Relaxed structures from a DFT study of OH adsorbed on Si-terminated tetragonal WSi2(112)

They can include metastable forms and reference structures, such as a clean host or a free molecule. Learned potentials proposed many of the starting structures, and made any amorphous part.

A slab (HOSi60W24), relaxed in rev-vdW-DF2 with the first 48 atoms held:
86
Lattice="12.8777 0 0 -3.2607 9.6582 0 0 0 25" pbc="T T F"
Si 3.079 3.092 6
Si 9.518 3.092 6
Si -0.154 6.311 6
Si 6.285 6.311 6
Si 3.051 9.531 6
Si 9.49 9.531 6
Si 5.51 2.3 6.67
Si 11.949 2.3 6.67
Si 2.276 5.519 6.67
Si 8.715 5.519 6.67
Si -0.957 8.739 6.67
Si 5.482 8.739 6.67
W 1.479 1.485 7.322
W 7.918 1.485 7.322
W 4.685 4.705 7.322
W 11.124 4.705 7.322
W 1.451 7.924 7.322
W 7.89 7.924 7.322
Si 3.887 0.671 7.973
Si 10.326 0.671 7.973
Si 0.654 3.89 7.973
Si 7.093 3.89 7.973
Si 3.86 7.109 7.973
Si 10.299 7.109 7.973
Si 3.085 3.098 8.643
Si 9.524 3.098 8.643
Si -0.148 6.317 8.643
Si 6.29 6.317 8.643
Si 3.057 9.537 8.643
Si 9.496 9.537 8.643
W 5.493 2.283 9.294
W 11.932 2.283 9.294
W 2.26 5.503 9.294
W 8.699 5.503 9.294
W -0.973 8.722 9.294
W 5.465 8.722 9.294
Si 1.462 1.468 9.946
Si 7.901 1.468 9.946
Si 4.668 4.688 9.946
Si 11.107 4.688 9.946
Si 1.435 7.907 9.946
Si 7.874 7.907 9.946
Si 3.893 0.676 10.616
Si 10.332 0.676 10.616
Si 0.66 3.896 10.616
Si 7.099 3.896 10.616
Si 3.866 7.115 10.616
Si 10.304 7.115 10.616
W 3.079 3.091 11.27
W 9.512 3.094 11.265
W -0.156 6.309 11.271
W 6.282 6.309 11.269
W 3.05 9.528 11.27
W 9.494 9.525 11.263
Si 5.505 2.299 11.876
Si 11.949 2.3 11.875
Si 2.268 5.519 11.876
Si 8.709 5.521 11.874
Si -0.965 8.739 11.877
Si 5.482 8.739 11.866
Si 7.907 1.446 12.773
Si 1.462 1.454 12.769
Si 4.676 4.674 12.759
Si 11.105 4.674 12.759
Si 1.436 7.891 12.758
Si 7.866 7.897 12.799
W 3.918 0.702 13.176
W 10.352 0.695 13.167
W 0.683 3.922 13.182
W 7.123 3.92 13.179
W 3.892 7.146 13.179
W 10.326 7.139 13.176
Si 3.087 3.044 13.886
Si 9.52 3.046 13.881
Si -0.15 6.266 13.888
Si 6.282 6.283 13.876
Si 3.055 9.473 13.884
Si 9.493 9.492 13.88
Si 5.736 2.189 14.372
Si 12.085 2.239 14.365
Si 2.502 5.429 14.365
Si 8.877 5.459 14.373
Si -0.754 8.647 14.376
Si 5.659 8.688 14.491
O 5.559 8.668 16.156
H 6.105 9.346 16.591

A slab (HOSi60W24), relaxed in rev-vdW-DF2 with the first 48 atoms held:
86
Lattice="12.8777 0 0 -3.2607 9.6582 0 0 0 25" pbc="T T F"
Si 3.079 3.092 6
Si 9.518 3.092 6
Si -0.154 6.311 6
Si 6.285 6.311 6
Si 3.051 9.531 6
Si 9.49 9.531 6
Si 5.51 2.3 6.67
Si 11.949 2.3 6.67
Si 2.276 5.519 6.67
Si 8.715 5.519 6.67
Si -0.957 8.739 6.67
Si 5.482 8.739 6.67
W 1.479 1.485 7.322
W 7.918 1.485 7.322
W 4.685 4.705 7.322
W 11.124 4.705 7.322
W 1.451 7.924 7.322
W 7.89 7.924 7.322
Si 3.887 0.671 7.973
Si 10.326 0.671 7.973
Si 0.654 3.89 7.973
Si 7.093 3.89 7.973
Si 3.86 7.109 7.973
Si 10.299 7.109 7.973
Si 3.085 3.098 8.643
Si 9.524 3.098 8.643
Si -0.148 6.317 8.643
Si 6.29 6.317 8.643
Si 3.057 9.537 8.643
Si 9.496 9.537 8.643
W 5.493 2.283 9.294
W 11.932 2.283 9.294
W 2.26 5.503 9.294
W 8.699 5.503 9.294
W -0.973 8.722 9.294
W 5.465 8.722 9.294
Si 1.462 1.468 9.946
Si 7.901 1.468 9.946
Si 4.668 4.688 9.946
Si 11.107 4.688 9.946
Si 1.435 7.907 9.946
Si 7.874 7.907 9.946
Si 3.893 0.676 10.616
Si 10.332 0.676 10.616
Si 0.66 3.896 10.616
Si 7.099 3.896 10.616
Si 3.866 7.115 10.616
Si 10.304 7.115 10.616
W 3.076 3.089 11.268
W 9.516 3.089 11.271
W -0.156 6.308 11.27
W 6.289 6.306 11.263
W 3.046 9.533 11.266
W 9.49 9.529 11.27
Si 5.504 2.301 11.874
Si 11.94 2.3 11.877
Si 2.275 5.518 11.868
Si 8.707 5.52 11.877
Si -0.962 8.738 11.876
Si 5.483 8.739 11.873
Si 1.47 1.454 12.758
Si 7.898 1.455 12.76
Si 4.662 4.678 12.798
Si 11.108 4.671 12.757
Si 1.441 7.886 12.772
Si 7.872 7.893 12.769
W 3.918 0.701 13.179
W 10.355 0.702 13.183
W 0.686 3.926 13.181
W 7.121 3.92 13.176
W 3.886 7.133 13.166
W 10.33 7.14 13.176
Si 9.523 3.046 13.887
Si 3.077 3.066 13.873
Si -0.151 6.255 13.881
Si 6.286 6.273 13.882
Si 3.053 9.484 13.883
Si 9.499 9.482 13.885
Si -0.703 2.205 14.367
Si 5.667 2.244 14.372
Si 8.915 5.429 14.376
Si -0.729 8.628 14.372
Si 5.612 8.682 14.362
Si 2.463 5.484 14.5
O 2.414 5.534 16.164
H 1.818 4.894 16.59
